Relaxed structures from a DFT study of an O vacancy in a stack of amorphous Al2O3 between TaN(001) electrodes with 4.8 more O per nm²

They can include metastable forms and reference structures, such as a clean host or a free molecule. Learned potentials proposed many of the starting structures, and made any amorphous part.

A periodic cell (Al74N65O122Ta65), relaxed in r2SCAN:
326
Lattice="11.2093 0 0 0 11.2093 0 0.498 0.6534 28.3626" pbc="T T T"
Ta 10.259 6.821 -0.002
N 0.66 0.162 0.081
Ta 2.857 0.563 0.124
N 9.139 1.95 0.123
N 2.322 2.769 0.11
N 6.632 3.671 0.117
N 10.808 4.527 0.095
N 3.912 5.357 0.068
N 5.634 7.948 0.116
Ta 7.857 8.305 0.088
Ta 0.972 9.145 0.137
N 3.119 9.635 0.121
Ta 5.269 10.206 0.133
N 7.42 10.566 0.206
Ta 9.673 11.03 0.224
N 4.55 3.148 2.045
N 5.962 5.798 2.045
Ta 4.888 0.957 2.126
N 0.289 2.354 2.119
N 1.683 5.03 2.078
Ta 1.29 7.229 2.07
Ta 0.338 0.256 2.198
N 7.06 1.612 2.225
Ta 8.181 6.278 2.205
N 3.552 7.441 2.19
Ta 10.044 8.776 2.15
N 2.648 0.636 2.254
Ta 9.28 1.942 2.333
Ta 2.388 2.907 2.305
Ta 6.566 3.81 2.319
N 8.705 4.101 2.268
Ta 10.869 4.377 2.287
Ta 3.83 5.25 2.268
N 10.387 6.598 2.326
Ta 5.811 7.887 2.256
N 7.91 8.53 2.27
Ta 2.955 9.525 2.305
N 5.107 9.933 2.311
N 0.849 9.39 2.42
Ta 7.217 10.622 2.374
N 9.427 10.912 2.401
Ta 11.183 2.326 4.333
Ta 4.267 3.245 4.266
Ta 1.872 4.883 4.291
Ta 6.166 5.777 4.306
N 1.324 6.985 4.307
Ta 2.662 0.782 4.354
N 4.782 1.079 4.447
Ta 3.369 7.627 4.407
Ta 7.691 8.395 4.383
N 9.982 8.844 4.428
N 3.18 9.85 4.428
Ta 5.38 10.145 4.449
N 0.613 0.143 4.469
Ta 6.914 1.338 4.463
N 8.972 2.063 4.475
N 6.442 3.525 4.473
N 10.793 4.524 4.458
N 3.993 5.46 4.492
N 8.31 6.378 4.475
N 5.556 7.934 4.522
N 7.62 10.489 4.496
Ta 9.669 11.133 4.535
N 2.106 2.804 4.593
Ta 8.527 4.231 4.579
Ta 1.021 9.167 4.605
Ta 10.45 6.691 4.672
N 4.457 3.214 6.475
N 1.824 5.021 6.519
N 2.587 0.628 6.631
N 7.036 1.525 6.58
Ta 9.259 1.776 6.632
N 11.309 2.496 6.58
Ta 6.609 3.791 6.64
N 5.994 5.893 6.6
Ta 1.184 7.148 6.606
N 3.419 7.447 6.619
Ta 10.055 8.726 6.616
Ta 2.943 9.594 6.567
N 5.003 10.216 6.628
Ta 7.173 10.481 6.586
N 9.384 10.793 6.65
Ta 0.332 0.293 6.7
N 8.825 3.953 6.69
Ta 10.937 4.626 6.7
Ta 3.917 5.229 6.715
Ta 8.126 6.079 6.682
N 7.828 8.351 6.723
Ta 4.826 1.161 6.785
Ta 2.252 2.838 6.814
Ta 5.594 8.068 6.803
N 0.855 9.367 6.837
N 10.222 6.638 6.887
Ta 6.804 1.506 8.747
N 2.962 9.687 8.744
N 7.336 10.557 8.727
N 9.072 1.902 8.759
Ta 4.276 3.203 8.789
N 10.74 4.511 8.821
Ta 1.715 4.89 8.773
N 1.364 7.067 8.796
Ta 3.61 7.591 8.804
N 9.912 8.839 8.81
Ta 5.179 9.943 8.829
Ta 9.633 11.063 8.753
Ta 2.449 0.762 8.874
Ta 11.311 2.401 8.915
N 6.396 3.627 8.877
Ta 8.534 4.043 8.858
N 4.008 5.406 8.864
N 8.141 6.253 8.892
N 0.461 11.377 8.925
N 4.662 0.964 8.954
N 2.167 2.85 9.069
Ta 10.423 6.716 9.054
N 5.699 7.787 9.084
Ta 7.669 8.456 9.061
Ta 0.853 9.118 9.095
Ta 6.123 5.644 9.378
O 2.757 0.699 10.841
O 6.59 1.288 10.781
O 11.187 2.413 10.833
O 8.642 3.885 10.777
O 3.391 7.698 10.828
O 4.197 2.951 10.877
O 1.824 4.991 10.939
O 10.475 6.445 10.941
O 7.983 8.778 10.897
O 0.819 9.201 10.91
O 4.923 10.238 10.874
O 9.612 11.182 10.899
Al 4.69 0.998 10.953
O 6.111 5.374 11.185
Al 2.851 3.715 11.739
Al 10.613 1.121 11.815
Al 3.864 9.179 11.766
Al 0.571 5.851 11.902
Al 8.863 9.907 11.884
Al 7.689 1.568 12.133
Al 9.586 3.858 12.225
Al 3.189 6.719 12.302
Al 2.491 0.704 12.616
O 9.344 2.116 12.649
Al 6.721 4.676 12.712
O 1.474 7.183 12.699
Al 0.909 9.053 12.681
O 2.591 9.95 12.716
O 4.365 0.992 12.759
O 6.607 2.855 12.828
O 3.487 5.052 12.848
O 0.621 0.382 12.893
O 2.067 2.636 12.926
O 11.162 4.49 12.931
O 10.209 9.297 12.868
O 7.84 11.093 12.851
O 4.331 7.893 13.027
O 8.458 4.894 13.167
O 6.989 7.05 13.189
Al 5.358 2.021 13.77
Al 5.846 8.181 13.831
Al 8.484 6.501 13.876
Al 0.802 3.508 14.243
O 5.765 4.85 14.242
O 5.499 9.909 14.227
O 10.075 7.098 14.411
Al 7.158 10.685 14.444
Al 3.961 4.568 14.512
O 8.041 9.074 14.536
Al 10.005 9.127 14.649
O 0.736 9.259 14.622
Al 0.635 11.46 14.676
O 2.627 0.355 14.835
O 6.407 1.091 14.8
O 4.216 2.777 14.849
Al 3.986 10.39 15.137
O 0.827 1.966 15.155
O 2.256 4.138 15.196
O 10.258 10.957 15.305
Al 2.633 2.154 15.537
O 10.701 4.201 15.54
Al 6.084 5.92 15.585
Al 10.803 5.969 15.601
O 4.02 6.098 15.599
O 7.885 6.373 15.578
O 5.864 7.76 15.639
O 1.28 6.529 15.784
Al 1.566 8.296 15.839
O 3.241 8.868 15.769
Al 7.783 8.214 16.101
O 7.614 10.843 16.363
Al 6.282 0.832 16.539
O 9.522 8.908 16.49
Al 2.547 5.379 16.627
Al 4.286 7.71 16.632
O 4.775 11.089 16.633
Al 9.333 11.053 16.845
Al 9.847 3.423 16.94
O 8.23 4.064 17.016
O 9.758 1.668 17.236
O 9.99 6.3 17.15
O 2.608 1.943 17.331
O 6.185 5.396 17.259
O 3.961 4.33 17.354
Al 8.19 5.851 17.519
O 0.872 8.481 17.475
O 6.377 2.072 17.64
O 7.621 7.589 17.72
Al 10.385 7.933 17.702
O 1.533 4.386 17.792
Al 6.689 3.711 17.899
O 3.136 6.892 17.851
O 5.029 8.748 17.962
Al 4.409 10.381 18.253
Al 2.947 3.397 18.421
O 2.689 10.425 18.393
Al 2.112 0.79 18.572
O 10.245 3.868 18.687
Al 4.744 5.316 18.688
O 9.56 10.888 18.676
Al 1.86 7.757 18.834
Al 6.396 8.047 18.863
Al 10.045 1.404 18.98
Al 0.475 4.796 19.079
O 8.113 5.396 19.276
O 0.598 6.517 19.284
O 9.901 8.239 19.303
O 0.576 1.28 19.373
O 5.883 4.117 19.425
O 5.635 6.663 19.556
O 7.268 9.304 19.646
O 3.374 4.597 19.732
O 5.113 11.152 19.682
O 2.97 1.852 19.855
Al 9.017 9.671 19.987
Al 9.062 4.193 20.217
O 9.257 2.275 20.354
O 1.595 8.47 20.429
O 0.977 3.879 20.542
Al 6.632 5.47 20.569
Al 11.076 7.702 20.586
Al 1.372 2.186 20.715
Al 6.474 10.492 20.761
O 8.202 10.985 21.029
Al 4.397 1.117 21.068
O 10.089 5.306 21.282
O 7.632 4.21 21.396
Al 3.689 4.379 21.428
O 10.02 9.053 21.461
Al 8.738 1.263 21.724
O 5 5.511 21.719
O 7.688 6.815 21.796
O 5.945 0.637 21.856
O 5.895 9.132 21.855
O 4.204 2.763 22.044
O 0.614 6.847 22.035
O 3.537 11.034 22.01
Al 0.617 4.944 22.058
O 1.416 1.439 22.255
Al 1.775 8.19 22.345
O 10.176 0.594 22.545
O 2.389 4.942 22.549
Al 9.096 6.097 22.591
O 3.551 8.13 22.592
O 1.09 9.848 22.669
Al 6.895 7.996 22.837
Al 4.479 9.706 22.831
Al 10.537 10.062 22.766
O 7.725 2.042 22.944
O 11.145 3.517 22.953
Al 4.396 6.595 22.972
Al 7.459 3.77 23.068
Al 2.124 11.202 23.079
Al 11.184 1.826 23.382
Al 6.52 0.764 23.543
O 8.783 4.734 23.702
O 5.857 7.004 23.835
O 9.83 7.168 23.843
Al 4.53 3.021 23.852
O 5.978 4.099 23.954
O 7.819 8.821 24.051
O 5.626 10.322 24.085
O 1.595 7.829 24.325
O 5.126 1.493 24.406
O 3.896 5.699 24.404
O 3.193 10.287 24.378
O 0.49 5.252 24.491
O 10.346 9.778 24.504
O 1.065 0.789 24.58
O 9.957 2.304 24.641
O 2.874 3.168 24.561
Al 10.231 4.078 24.574
Al 2.317 4.918 24.57
O 7.797 11.419 24.69
Al 11.347 6.941 24.782
Al 5.552 5.518 25.124
Al 9.244 8.41 25.103
Al 7.012 9.918 25.304
Al 2.501 8.913 25.387
Al 4.515 11.286 25.358
Al 8.855 1.313 25.56
Al 2.071 1.997 25.612
Al 11.296 10.757 25.627
O 9.575 4.567 26.212
O 10.554 7.578 26.228
O 4.997 4.173 26.331
O 2.23 5.417 26.329
O 3.814 8.315 26.348
O 3.303 1.016 26.363
O 0.844 2.864 26.44
O 6.517 6.345 26.354
O 8.211 9.121 26.426
O 1.367 9.851 26.376
O 7.718 2.211 26.494
O 5.759 10.65 26.472
O 10.084 11.643 26.491
Ta 9.332 4.631 27.995
Ta 4.898 3.874 28.133
Ta 2.279 5.608 28.133
N 5.379 1.785 28.215
Ta 6.7 6.518 28.193
N 1.746 7.636 28.229
Ta 7.412 2.13 28.335
Ta 0.541 2.977 28.32
N 8.758 6.743 28.32
Ta 3.881 8.152 28.251
N 10.465 9.588 28.336

A periodic cell (Al74N65O122Ta65, net moment 1 μB), relaxed in r2SCAN:
326
Lattice="11.2093 0 0 0 11.2093 0 0.498 0.6534 28.3626" pbc="T T T"
N 0.652 0.156 0.093
Ta 2.854 0.565 0.118
N 9.142 1.949 0.126
N 2.322 2.771 0.114
N 6.631 3.669 0.119
N 10.811 4.517 0.1
N 3.903 5.357 0.084
N 5.612 7.944 0.103
Ta 7.843 8.307 0.093
Ta 0.966 9.139 0.136
N 3.116 9.632 0.127
Ta 5.268 10.196 0.125
N 7.416 10.56 0.21
Ta 9.671 11.032 0.219
N 4.546 3.139 2.043
N 5.961 5.811 2.045
Ta 4.887 0.952 2.13
N 0.282 2.354 2.119
N 1.694 5.027 2.107
Ta 1.286 7.229 2.075
Ta 10.04 8.763 2.148
Ta 0.338 0.256 2.211
N 2.648 0.634 2.245
N 7.057 1.603 2.228
Ta 8.181 6.277 2.197
N 3.54 7.444 2.21
Ta 5.809 7.901 2.238
Ta 9.274 1.934 2.335
Ta 2.388 2.904 2.307
Ta 6.554 3.811 2.312
N 8.699 4.097 2.276
Ta 10.869 4.371 2.287
Ta 3.839 5.244 2.28
N 10.385 6.589 2.325
N 7.916 8.519 2.306
Ta 2.944 9.523 2.3
N 5.094 9.934 2.31
N 0.839 9.383 2.421
Ta 7.214 10.603 2.378
N 9.426 10.904 2.39
Ta 2.661 0.762 4.334
Ta 11.185 2.312 4.335
Ta 4.262 3.246 4.264
Ta 1.865 4.866 4.339
Ta 6.171 5.773 4.305
N 1.33 6.977 4.306
N 10.783 4.51 4.434
Ta 3.369 7.631 4.448
Ta 7.677 8.408 4.426
N 9.982 8.843 4.434
N 3.186 9.849 4.427
Ta 5.374 10.145 4.447
N 0.616 0.134 4.485
N 4.779 1.08 4.461
Ta 6.917 1.337 4.466
N 8.97 2.062 4.482
N 6.441 3.523 4.465
N 3.989 5.471 4.479
N 8.306 6.385 4.464
N 5.551 7.926 4.504
N 7.619 10.499 4.503
Ta 9.673 11.129 4.517
N 2.106 2.777 4.596
Ta 8.532 4.234 4.579
Ta 1.028 9.164 4.611
Ta 10.451 6.69 4.659
N 4.466 3.222 6.478
N 7.018 1.506 6.59
Ta 9.269 1.758 6.634
N 11.309 2.498 6.579
Ta 6.624 3.803 6.619
Ta 10.845 4.637 6.628
N 1.752 5.034 6.558
N 5.992 5.883 6.591
Ta 1.175 7.154 6.598
Ta 10.076 8.747 6.618
Ta 2.974 9.585 6.572
N 5.011 10.237 6.648
Ta 7.17 10.45 6.595
N 9.381 10.793 6.635
Ta 0.341 0.288 6.714
N 2.591 0.632 6.661
N 8.802 3.923 6.7
Ta 3.89 5.212 6.668
Ta 8.143 6.077 6.678
N 3.422 7.439 6.662
N 7.85 8.337 6.725
Ta 4.798 1.184 6.818
Ta 2.253 2.859 6.808
Ta 5.612 8.08 6.786
N 0.887 9.374 6.839
N 10.227 6.664 6.891
N 7.346 10.561 8.726
Ta 9.659 11.053 8.747
Ta 6.802 1.486 8.754
N 9.084 1.901 8.758
Ta 4.322 3.184 8.789
N 10.783 4.524 8.779
Ta 1.751 4.804 8.787
N 4.018 5.377 8.799
N 1.34 7.04 8.774
N 9.924 8.835 8.812
N 2.982 9.665 8.761
Ta 2.46 0.728 8.929
Ta 11.311 2.404 8.909
N 6.428 3.636 8.85
Ta 8.552 4.044 8.863
N 8.139 6.24 8.886
Ta 3.572 7.569 8.905
Ta 5.177 9.927 8.866
N 0.48 11.378 8.934
N 4.668 0.938 8.988
Ta 7.661 8.45 9.038
N 2.2 2.778 9.054
Ta 10.44 6.737 9.069
N 5.681 7.767 9.07
Ta 0.876 9.121 9.1
Ta 6.123 5.653 9.389
O 6.615 1.301 10.78
O 11.206 2.412 10.829
O 8.677 3.898 10.775
O 3.362 7.42 10.756
O 2.736 0.693 10.891
O 4.212 2.948 10.876
O 1.794 4.896 10.914
O 10.524 6.436 10.943
O 7.989 8.786 10.87
O 0.843 9.212 10.91
O 4.95 10.257 10.917
O 9.673 11.17 10.879
Al 4.692 1.016 10.963
O 6.138 5.349 11.188
Al 10.643 1.116 11.821
Al 2.869 3.708 11.76
Al 8.912 9.887 11.84
Al 0.638 5.857 11.904
Al 7.732 1.572 12.108
Al 9.626 3.871 12.223
Al 3.266 6.775 12.347
Al 4.23 9.538 12.344
O 9.378 2.132 12.642
Al 2.465 0.728 12.704
Al 6.74 4.633 12.713
O 1.515 7.207 12.727
Al 0.948 9.071 12.668
O 4.386 0.985 12.755
O 10.216 9.222 12.849
O 2.59 9.947 12.808
O 7.968 11.113 12.828
O 0.589 0.352 12.946
O 2.079 2.627 12.947
O 6.64 2.82 12.852
O 11.187 4.514 12.945
O 3.47 5.062 12.853
O 4.508 7.839 12.955
O 8.473 4.865 13.181
O 7.098 7.121 13.168
Al 5.437 1.926 13.807
Al 6.011 8.293 13.841
Al 8.496 6.458 13.905
O 5.174 9.919 13.927
O 5.787 4.894 14.216
Al 0.789 3.519 14.265
O 10.073 7.097 14.448
Al 3.994 4.551 14.496
Al 9.985 9.025 14.616
O 7.94 9.139 14.566
Al 7.9 10.971 14.603
O 0.641 9.345 14.719
O 2.654 0.414 14.77
O 6.585 1.012 14.797
O 4.282 2.76 14.825
Al 0.492 11.445 14.766
O 0.779 1.968 15.133
Al 3.914 10.38 15.13
O 9.849 11.024 15.075
O 2.283 4.109 15.189
Al 2.647 2.159 15.487
O 10.682 4.204 15.553
Al 6.046 5.98 15.567
Al 10.812 5.963 15.644
O 4.043 6.088 15.604
O 7.856 6.42 15.586
O 5.849 7.847 15.631
O 1.285 6.519 15.796
O 3.186 8.852 15.77
Al 1.516 8.307 15.882
Al 7.737 8.271 16.134
Al 6.292 0.757 16.534
O 9.555 8.951 16.485
O 7.687 10.847 16.516
Al 2.574 5.324 16.649
Al 4.265 7.73 16.643
O 4.789 11.022 16.579
Al 9.8 3.421 16.946
Al 9.417 11.018 16.942
O 8.181 4.064 17.024
O 9.736 1.658 17.24
O 6.168 5.451 17.241
O 9.951 6.304 17.155
O 2.614 1.892 17.26
O 3.99 4.277 17.371
O 6.259 2.083 17.541
Al 8.137 5.862 17.531
O 0.851 8.418 17.522
O 7.613 7.626 17.735
Al 10.354 7.922 17.724
Al 6.578 3.715 17.823
O 1.564 4.313 17.788
O 3.153 6.846 17.864
Al 1.668 0.555 17.98
O 4.99 8.766 17.978
O 2.638 10.411 18.342
Al 4.348 10.42 18.253
Al 3.008 3.275 18.452
O 10.231 3.847 18.678
Al 4.692 5.348 18.705
O 9.598 10.9 18.757
Al 1.853 7.681 18.859
Al 6.369 8.076 18.875
Al 10.054 1.448 18.999
Al 0.508 4.721 19.074
O 0.602 1.293 19.263
O 8.115 5.437 19.289
O 0.591 6.447 19.305
O 9.889 8.224 19.325
O 5.872 4.139 19.393
O 5.625 6.681 19.562
O 3.344 4.647 19.729
O 7.27 9.315 19.653
O 5.117 11.151 19.662
O 3.099 1.985 19.871
Al 9.016 9.662 20.029
Al 9.045 4.206 20.209
O 9.245 2.284 20.369
O 1.584 8.418 20.438
O 0.965 3.804 20.538
Al 1.477 2.106 20.6
Al 6.623 5.473 20.551
Al 11.06 7.652 20.598
Al 6.462 10.504 20.756
Al 4.386 1.153 21.018
O 8.193 10.971 21.069
O 10.085 5.3 21.277
O 7.617 4.215 21.387
Al 3.685 4.365 21.413
O 10.015 9.025 21.485
Al 8.732 1.262 21.73
O 4.999 5.507 21.714
O 5.935 0.657 21.838
O 7.697 6.822 21.807
O 5.891 9.136 21.852
Al 0.623 4.909 22.009
O 3.545 11.046 21.99
O 4.238 2.787 22.079
O 0.6 6.823 22.06
O 1.404 1.424 22.189
Al 1.766 8.173 22.34
O 10.175 0.59 22.541
O 2.381 4.94 22.543
Al 9.104 6.098 22.594
O 3.545 8.132 22.591
O 1.091 9.839 22.664
Al 6.894 8.001 22.833
Al 4.473 9.716 22.814
Al 10.539 10.06 22.763
O 7.724 2.05 22.95
O 11.162 3.539 22.976
Al 4.394 6.595 22.956
Al 2.123 11.208 23.035
Al 7.457 3.779 23.06
Al 11.199 1.835 23.335
Al 6.511 0.772 23.526
O 8.789 4.731 23.698
O 5.85 7.01 23.832
Al 4.543 3.034 23.855
O 9.823 7.164 23.862
O 5.994 4.112 23.973
O 7.813 8.823 24.056
O 5.62 10.33 24.077
O 1.589 7.827 24.33
O 5.135 1.504 24.421
O 3.894 5.703 24.395
O 3.189 10.296 24.367
O 1.074 0.8 24.55
Al 2.314 4.919 24.545
O 10.346 9.783 24.505
O 9.973 2.297 24.628
O 2.882 3.175 24.565
Al 10.24 4.075 24.568
O 0.492 5.247 24.559
O 7.791 11.423 24.683
Al 11.344 6.937 24.785
Al 5.553 5.534 25.107
Al 9.242 8.417 25.104
Al 7.008 9.923 25.295
Al 4.513 11.291 25.344
Al 2.495 8.928 25.371
Al 8.861 1.313 25.538
Al 2.075 1.996 25.588
Al 11.302 10.773 25.608
O 9.563 4.551 26.215
O 10.556 7.584 26.239
O 4.996 4.183 26.335
O 2.261 5.409 26.331
O 3.8 8.32 26.348
O 3.297 1.015 26.363
O 0.852 2.845 26.447
O 6.507 6.352 26.356
O 8.206 9.126 26.431
O 1.365 9.863 26.374
O 7.731 2.199 26.5
O 5.751 10.649 26.469
O 10.088 11.646 26.489
Ta 9.326 4.629 27.993
Ta 4.897 3.869 28.126
Ta 2.28 5.603 28.12
N 5.381 1.779 28.219
Ta 6.699 6.52 28.189
N 1.745 7.627 28.239
Ta 3.881 8.154 28.238
Ta 7.415 2.125 28.333
Ta 0.544 2.964 28.314
N 8.756 6.741 28.311
N 10.456 9.583 28.343
Ta 10.751 7.469 28.351

A periodic cell (Al74N65O122Ta65), relaxed in r2SCAN:
326
Lattice="11.2093 0 0 0 11.2093 0 0.498 0.6534 28.3626" pbc="T T T"
N 0.65 0.155 0.093
Ta 2.847 0.564 0.11
N 9.145 1.952 0.124
N 2.323 2.77 0.113
N 6.631 3.666 0.111
N 10.81 4.513 0.097
N 3.899 5.355 0.082
N 5.598 7.94 0.085
Ta 7.832 8.312 0.09
Ta 0.959 9.138 0.13
N 3.113 9.631 0.122
Ta 5.267 10.188 0.118
N 7.417 10.558 0.206
Ta 9.671 11.034 0.212
N 4.55 3.139 2.044
N 5.961 5.815 2.034
Ta 4.892 0.946 2.136
N 0.283 2.357 2.114
N 1.697 5.024 2.116
Ta 1.281 7.232 2.072
Ta 10.04 8.767 2.148
Ta 0.342 0.254 2.209
N 2.652 0.631 2.238
N 7.06 1.593 2.227
Ta 8.181 6.278 2.183
N 3.535 7.44 2.204
Ta 5.81 7.907 2.216
Ta 9.279 1.931 2.33
Ta 2.392 2.902 2.305
Ta 6.558 3.81 2.303
N 8.701 4.096 2.276
Ta 10.87 4.372 2.283
Ta 3.84 5.243 2.277
N 10.385 6.592 2.312
N 7.923 8.508 2.333
Ta 2.94 9.515 2.293
N 5.087 9.933 2.307
N 0.838 9.381 2.423
Ta 7.216 10.585 2.37
N 9.428 10.906 2.392
Ta 2.672 0.759 4.327
Ta 11.192 2.302 4.333
Ta 4.261 3.238 4.264
Ta 6.182 5.771 4.29
N 1.338 6.975 4.299
N 10.79 4.502 4.425
Ta 1.87 4.865 4.352
N 8.314 6.389 4.445
Ta 3.375 7.626 4.449
N 9.981 8.843 4.439
N 3.186 9.842 4.424
Ta 5.374 10.143 4.442
N 0.628 0.13 4.482
N 4.787 1.078 4.464
Ta 6.925 1.341 4.467
N 8.977 2.057 4.482
N 6.444 3.525 4.451
N 3.997 5.467 4.469
N 5.555 7.921 4.484
Ta 7.675 8.418 4.46
N 7.623 10.51 4.495
Ta 9.684 11.124 4.523
N 2.106 2.771 4.593
Ta 8.545 4.233 4.58
Ta 10.459 6.69 4.648
Ta 1.027 9.164 4.616
N 4.482 3.22 6.471
N 7.025 1.509 6.59
Ta 9.279 1.755 6.635
N 11.321 2.487 6.589
Ta 6.637 3.81 6.593
Ta 10.828 4.636 6.605
N 1.743 5.034 6.572
N 6.005 5.878 6.575
Ta 1.193 7.16 6.59
Ta 10.094 8.76 6.622
Ta 2.984 9.586 6.575
N 5.021 10.235 6.65
Ta 7.177 10.451 6.592
N 9.381 10.795 6.64
Ta 0.352 0.275 6.706
N 2.6 0.629 6.664
N 8.8 3.919 6.714
Ta 3.897 5.206 6.655
Ta 8.163 6.082 6.662
N 3.435 7.436 6.663
N 7.864 8.336 6.725
Ta 4.801 1.18 6.818
Ta 2.267 2.862 6.803
Ta 5.623 8.077 6.771
N 10.246 6.674 6.885
N 0.903 9.369 6.853
N 7.354 10.559 8.728
Ta 6.808 1.475 8.753
N 9.097 1.901 8.76
Ta 4.336 3.183 8.783
N 6.462 3.646 8.816
N 10.812 4.521 8.768
Ta 1.767 4.784 8.796
N 4.037 5.367 8.783
N 1.344 7.042 8.768
N 9.944 8.834 8.816
N 2.999 9.653 8.77
Ta 9.678 11.053 8.755
Ta 11.317 2.394 8.941
Ta 8.589 4.044 8.883
N 8.15 6.23 8.873
Ta 3.57 7.551 8.917
Ta 5.189 9.931 8.877
N 0.503 11.377 8.921
Ta 2.488 0.715 8.963
N 4.682 0.934 8.991
N 2.209 2.757 9.044
N 5.684 7.762 9.05
Ta 7.67 8.443 9.032
Ta 10.454 6.739 9.078
Ta 0.894 9.125 9.138
Ta 6.135 5.655 9.398
O 3.377 7.344 10.742
O 6.628 1.342 10.765
O 11.242 2.335 10.832
O 8.756 3.92 10.767
O 2.751 0.691 10.908
O 4.227 2.957 10.858
O 1.795 4.875 10.902
O 10.557 6.443 10.932
O 7.977 8.773 10.858
O 0.867 9.228 10.938
O 4.978 10.269 10.913
O 9.704 11.156 10.877
Al 4.71 1.042 10.978
O 6.156 5.335 11.185
Al 2.894 3.717 11.771
Al 8.9 9.886 11.824
Al 10.665 1.078 11.884
Al 0.667 5.867 11.913
Al 7.727 1.597 12.112
Al 9.622 3.883 12.273
Al 3.291 6.809 12.383
Al 4.282 9.606 12.391
O 9.382 2.132 12.631
O 1.538 7.218 12.72
Al 0.947 9.135 12.728
Al 2.472 0.729 12.777
O 4.445 0.988 12.755
Al 6.725 4.684 12.764
O 3.487 5.081 12.849
O 10.181 9.208 12.825
O 2.624 9.963 12.817
O 7.927 11.118 12.773
O 2.106 2.625 12.925
O 6.649 2.837 12.873
O 11.198 4.519 12.934
O 4.548 7.886 12.931
O 0.588 0.306 13.029
O 8.468 4.861 13.191
O 7.064 7.046 13.2
Al 5.47 1.924 13.854
Al 6.054 8.297 13.876
Al 8.46 6.427 13.997
O 5.208 9.94 13.965
O 5.77 4.897 14.249
Al 0.79 3.553 14.278
Al 3.997 4.564 14.51
O 10.048 7.076 14.453
O 7.905 9.123 14.529
Al 7.919 10.967 14.544
Al 9.963 8.966 14.586
O 2.749 0.463 14.739
O 0.61 9.256 14.672
O 4.298 2.774 14.83
O 6.646 1.007 14.853
O 9.736 11.045 15.007
Al 0.431 11.47 14.963
O 0.795 2.009 15.095
O 2.29 4.13 15.171
Al 3.923 10.389 15.16
Al 2.66 2.168 15.487
O 10.652 4.21 15.547
Al 6.049 6.009 15.591
O 4.03 6.113 15.601
O 7.827 6.295 15.619
Al 10.795 5.965 15.664
O 5.845 7.891 15.661
O 1.273 6.51 15.791
O 3.169 8.858 15.766
Al 1.499 8.304 15.883
Al 7.657 8.698 16.288
O 9.58 8.994 16.473
Al 6.325 0.691 16.586
Al 2.561 5.327 16.643
Al 4.25 7.741 16.649
O 7.649 10.633 16.563
O 4.797 11.012 16.607
Al 9.746 3.426 16.935
Al 9.561 10.995 16.916
O 8.137 4.069 17.035
O 9.635 1.667 17.224
O 2.565 1.86 17.239
O 9.935 6.316 17.164
O 3.967 4.245 17.348
O 6.108 5.466 17.268
Al 8.095 5.902 17.475
O 0.839 8.379 17.527
O 6.319 2.037 17.57
Al 1.469 0.45 17.735
O 7.583 7.687 17.705
Al 10.333 7.931 17.714
Al 6.553 3.7 17.818
O 1.541 4.307 17.759
O 3.144 6.829 17.865
O 4.948 8.777 18.002
O 2.564 10.431 18.293
Al 4.266 10.434 18.268
Al 2.973 3.23 18.417
O 10.199 3.858 18.66
Al 4.665 5.338 18.678
O 9.554 10.9 18.76
Al 1.839 7.656 18.86
Al 6.334 8.071 18.882
Al 10.011 1.446 18.975
Al 0.493 4.701 19.05
O 0.563 1.286 19.182
O 8.081 5.469 19.264
O 0.586 6.421 19.328
O 9.875 8.225 19.32
O 5.842 4.124 19.387
O 5.592 6.676 19.565
O 3.313 4.645 19.702
O 7.243 9.307 19.664
O 5.078 11.144 19.669
O 3.101 2.003 19.879
Al 8.994 9.662 20.022
Al 9.021 4.226 20.167
O 9.219 2.291 20.354
O 1.568 8.402 20.44
Al 1.446 2.054 20.523
O 0.937 3.771 20.512
Al 6.597 5.46 20.516
Al 11.036 7.632 20.591
Al 6.436 10.502 20.752
Al 4.364 1.156 21.002
O 8.168 10.963 21.079
O 10.067 5.303 21.256
O 7.604 4.225 21.367
Al 3.662 4.344 21.378
O 9.993 9.014 21.485
Al 8.711 1.265 21.708
O 4.976 5.488 21.705
O 5.915 0.659 21.835
O 7.692 6.831 21.81
O 5.871 9.135 21.858
Al 0.608 4.893 21.957
O 3.531 11.046 21.989
O 1.372 1.412 22.145
O 4.234 2.784 22.077
O 0.573 6.816 22.073
Al 1.748 8.169 22.319
O 10.149 0.591 22.538
O 2.359 4.93 22.525
Al 9.095 6.099 22.58
O 3.525 8.13 22.591
O 1.073 9.833 22.665
Al 10.519 10.061 22.748
Al 6.88 8 22.826
Al 4.455 9.716 22.81
O 7.714 2.055 22.943
Al 4.376 6.587 22.931
O 11.155 3.552 22.97
Al 7.444 3.785 23.036
Al 2.101 11.211 23.006
Al 11.187 1.842 23.299
Al 6.5 0.777 23.514
O 8.778 4.73 23.687
Al 4.538 3.035 23.836
O 5.83 7.005 23.821
O 9.804 7.157 23.873
O 5.989 4.113 23.969
O 7.792 8.819 24.061
O 5.605 10.333 24.079
O 1.577 7.823 24.335
O 5.131 1.511 24.424
O 3.878 5.699 24.38
O 3.175 10.301 24.366
O 1.068 0.805 24.529
Al 10.231 4.078 24.547
Al 2.297 4.914 24.509
O 10.331 9.784 24.497
O 9.976 2.299 24.621
O 2.878 3.175 24.556
O 0.481 5.239 24.592
O 7.778 11.425 24.68
Al 11.332 6.932 24.773
Al 5.544 5.543 25.075
Al 9.228 8.419 25.093
Al 6.997 9.926 25.287
Al 4.505 11.294 25.331
Al 2.481 8.932 25.356
Al 8.862 1.312 25.52
Al 2.071 1.991 25.566
Al 11.297 10.777 25.587
O 9.549 4.545 26.21
O 10.555 7.584 26.242
O 4.993 4.187 26.333
O 2.27 5.398 26.323
O 6.492 6.349 26.346
O 3.786 8.322 26.343
O 3.29 1.019 26.365
O 0.856 2.833 26.449
O 8.199 9.127 26.431
O 1.355 9.867 26.372
O 7.737 2.191 26.501
O 5.74 10.652 26.47
O 10.087 11.645 26.485
Ta 9.32 4.633 27.982
Ta 4.897 3.867 28.113
Ta 2.28 5.595 28.103
N 5.382 1.776 28.228
Ta 6.692 6.513 28.174
N 1.748 7.622 28.246
Ta 3.889 8.155 28.222
Ta 7.42 2.123 28.327
Ta 0.546 2.956 28.305
N 8.75 6.739 28.298
Ta 10.744 7.463 28.329
N 10.45 9.575 28.348
